Relaxed point defects in RbLaO2 (R-3m)

Each is one defect in a periodic cell, named by the atoms that it adds and removes. Nearby atoms may have rearranged, and its site needn't be the most stable one. Unless it was free, the lattice is the bulk crystal's, which may come from another functional.

One Rb vacancy (La12O24Rb11, charge -1), loosely relaxed in r2SCAN:
47
Lattice="-7.4768 2.1584 -6.5356 -1.8692 -7.5543 -6.5356 -9.346 1.0792 6.5356" pbc="T T T"
La -9.341 -3.25 -9.818
O -9.346 -5.405 -8.616
O -5.586 -5.41 -8.601
O -11.2 -2.13 -8.614
O -7.482 -2.13 -8.601
Rb -9.263 -0.951 -6.551
Rb -15.103 -4.32 -6.534
Rb -11.216 -4.295 -6.549
Rb -7.456 -4.307 -6.516
Rb -13.075 -1.081 -6.54
O -7.461 -6.459 -4.469
O -5.622 -3.25 -4.457
O -13.102 -3.236 -4.474
O -9.323 -3.241 -4.473
O -11.188 0.017 -4.504
O -3.779 -6.439 -4.375
O -16.764 -3.209 -4.356
O -7.462 -0.058 -4.372
La -13.079 -5.405 -3.26
La -11.198 -2.152 -3.312
La -3.737 -2.151 -3.314
La -13.074 1.083 -3.307
La -9.324 1.091 -3.314
La -5.602 1.078 -3.284
La -9.354 -5.404 -3.238
La -5.61 -5.404 -3.238
La -7.487 -2.166 -3.243
La -14.935 -2.149 -3.23
O -11.22 -4.26 -2.181
O -1.903 -1.11 -2.188
O -14.907 2.124 -2.177
O -13.05 -1.064 -2.086
O -9.361 -1.073 -2.078
O -5.586 -1.087 -2.075
O -11.219 2.136 -2.077
O -7.492 -4.33 -2.043
Rb -13.015 -3.353 -0.011
Rb -9.423 -3.371 0.004
Rb -11.224 -0.011 -0.025
Rb -7.459 -0.017 -0.003
Rb -3.579 0.002 -0.027
Rb -15.015 0.112 -0.009
O -13.097 1.103 2.044
O -11.203 -2.188 2.052
O -7.479 -2.181 2.057
O -9.332 1.089 2.067
La -9.34 -1.075 3.264
